Relaxed crystal structures

InMoO4(O2) (Imm2), relaxed in r2SCAN+rVV10:
{"group": "Imm2", "cell": {"a": 3.783, "b": 7.172, "c": 8.258}, "sites": [["In", "2a", 0, 0, 0], ["Mo", "2b", 0, 0.5, 0.1489], ["O", "2a", 0, 0, 0.692], ["O", "2b", 0, 0.5, 0.3834], ["O", "4c", 0.3281, 0, 0.2251], ["O", "4d", 0, 0.301, 0.0287]]}

InMoO4(O2) (C2/c), relaxed in r2SCAN+rVV10:
{"group": "C2/c", "cell": {"a": 7.626, "b": 8.785, "c": 9.164, "beta": 119.7}, "sites": [["In", "4b", 0, 0.5, 0], ["Mo", "4e", 0, 0.1865, 0.25], ["O", "8f", 0.196, 0.0738, 0.4048], ["O", "8f", 0.1024, 0.3062, 0.1576], ["O", "8f", -0.0247, 0.6652, 0.1709]]}

InMoO4(O2) (P2), relaxed in r2SCAN+rVV10:
{"group": "P2", "cell": {"a": 9.334, "b": 5.393, "c": 9.631, "beta": 89.84}, "sites": [["Mo", "2e", -0.0008, 0, 0.1664], ["Mo", "2e", 0.4997, 0.5025, 0.1668], ["In", "2e", 0.3331, 0.002, 0.0993], ["In", "2e", 0.833, 0.5008, 0.0986], ["O", "1a", 0, 0.2811, 0], ["O", "1c", 0.5, 0.7823, 0], ["O", "2e", 0.1399, 0.8602, 0.0005], ["O", "2e", 0.6401, 0.3621, -0.0005], ["O", "2e", 0.1594, 0.1232, 0.232], ["O", "2e", 0.6602, 0.6233, 0.2326], ["O", "2e", 0.9792, 0.6993, 0.2331], ["O", "2e", 0.4803, 0.2006, 0.2323], ["O", "2e", 0.857, 0.18, 0.2307], ["O", "2e", 0.3591, 0.6827, 0.2336], ["O", "1b", 0, 0.1073, 0.5], ["O", "1b", 0, 0.3308, 0.5], ["O", "2e", 0.3278, 1.0579, 0.5078], ["O", "2e", 0.3314, 0.2814, 0.5079]]}

InMoO4(O2) (P21/m), relaxed in r2SCAN+rVV10:
{"group": "P2_1/m", "cell": {"a": 7.193, "b": 7.105, "c": 18.421, "beta": 87.18}, "sites": [["In", "4f", 0.9754, 0.0012, 0.2438], ["In", "2e", 0.1562, 0.25, 0.4089], ["In", "2e", 0.7954, 0.75, 0.0791], ["Mo", "2e", 0.6901, 0.25, 0.3599], ["Mo", "2e", 0.2657, 0.75, 0.129], ["Mo", "2e", 0.0616, 0.75, 0.4133], ["Mo", "2e", 0.9083, 0.25, 0.0738], ["O", "2e", 0.0565, 0.25, 0.3044], ["O", "2e", 0.902, 0.75, 0.1827], ["O", "2e", 0.0068, 0.75, 0.3185], ["O", "2e", 0.9285, 0.25, 0.1717], ["O", "4f", 0.7239, 0.0451, 0.3057], ["O", "4f", 0.2316, 0.954, 0.1834], ["O", "2e", 0.8407, 0.25, 0.4342], ["O", "2e", 0.1156, 0.75, 0.0544], ["O", "2e", 0.4534, 0.25, 0.3879], ["O", "2e", 0.4971, 0.75, 0.0936], ["O", "4f", 0.189, 0.5426, 0.4232], ["O", "4f", 0.7808, 0.4591, 0.0638], ["O", "2e", 0.8617, 0.75, 0.4712], ["O", "2e", 0.1408, 0.25, 0.0392], ["O", "2e", 0.5127, 0.75, 0.2591], ["O", "2e", 0.4475, 0.75, 0.3206], ["O", "2e", 0.5016, 0.25, 0.194], ["O", "2e", 0.4634, 0.25, 0.131], ["O", "4f", 0.5383, 0.5497, 0.4774]]}

InMoO4(O2) (C2/m), relaxed in r2SCAN+rVV10:
{"group": "C2/m", "cell": {"a": 18.872, "b": 7.128, "c": 7.127, "beta": 85.57}, "sites": [["In", "4g", 0, 0.2345, 0], ["In", "4i", 0.1665, 0, 0.1653], ["Mo", "4i", 0.1142, 0, 0.7054], ["Mo", "4i", 0.1603, 0.5, 0.0689], ["O", "4i", 0.0667, 0, 0.0638], ["O", "4i", 0.0669, 0.5, 0.0227], ["O", "8j", 0.0621, 0.2077, 0.7392], ["O", "4i", 0.1893, 0, 0.844], ["O", "4i", 0.1416, 0, 0.4641], ["O", "8j", 0.1712, 0.2956, 0.1983], ["O", "4i", 0.2179, 0.5, 0.8637], ["O", "8j", 0.2284, 0.3004, 0.5412], ["O", "4i", 0.0262, 0.5, 0.4464]]}

InMoO4(O2) (P-1), relaxed in r2SCAN+rVV10:
{"group": "P-1", "cell": {"a": 7.191, "b": 7.104, "c": 9.163, "alpha": 88.04, "beta": 86.93, "gamma": 88.95}, "sites": [["In", "1a", 0, 0, 0], ["In", "1c", 0, 0.5, 0], ["In", "2i", 0.184, 0.2351, 0.3314], ["Mo", "2i", 0.7165, 0.2417, 0.2368], ["Mo", "2i", 0.0758, 0.7489, 0.3402], ["O", "2i", 0.0778, 0.2449, 0.1234], ["O", "2i", 0.0424, 0.7446, 0.1456], ["O", "2i", 0.7524, 0.0386, 0.1308], ["O", "2i", 0.7468, 0.4494, 0.1255], ["O", "2i", 0.8654, 0.2405, 0.3869], ["O", "2i", 0.4817, 0.2367, 0.3001], ["O", "2i", 0.1758, 0.5252, 0.3706], ["O", "2i", 0.2249, 0.941, 0.3487], ["O", "2i", 0.8564, 0.787, 0.4289], ["O", "2i", 0.5313, 0.7575, 0.0299], ["O", "2i", 0.4698, 0.7279, 0.1533], ["O", "2i", 0.5355, 0.552, 0.4537]]}

InMoO4(O2) (P21/m), relaxed in r2SCAN+rVV10:
{"group": "P2_1/m", "cell": {"a": 7.245, "b": 7.201, "c": 10.068, "beta": 80.69}, "sites": [["In", "2a", 0, 0, 0], ["In", "2e", 0.1916, 0.25, 0.3515], ["Mo", "2e", 0.7268, 0.25, 0.2358], ["Mo", "2e", 0.0816, 0.75, 0.319], ["O", "2e", 0.0654, 0.25, 0.096], ["O", "2e", 0.2448, 0.25, 0.1422], ["O", "2e", 0.0512, 0.75, 0.1428], ["O", "4f", 0.7514, 0.0463, 0.1335], ["O", "2e", 0.8824, 0.25, 0.3566], ["O", "2e", 0.4946, 0.25, 0.3152], ["O", "4f", 0.2042, 0.5505, 0.3504], ["O", "2e", 0.869, 0.75, 0.4328], ["O", "4f", 0.5472, 0.5481, 0.459]]}

InMoO4(O2) (P21/c), relaxed in r2SCAN+rVV10:
{"group": "P2_1/c", "cell": {"a": 5.326, "b": 12.229, "c": 6.98, "beta": 115.53}, "sites": [["In", "4e", 0.2399, 0.0827, 0.3171], ["Mo", "4e", 0.4872, 0.6191, 0.6085], ["O", "4e", 0.0522, 0.0584, 0.6646], ["O", "4e", 0.055, 0.6015, 0.0255], ["O", "4e", 0.1384, 0.6429, 0.4362], ["O", "4e", 0.3661, 0.2489, 0.8328], ["O", "4e", 0.3704, 0.0606, 0.0685], ["O", "4e", 0.4661, 0.578, 0.8569]]}
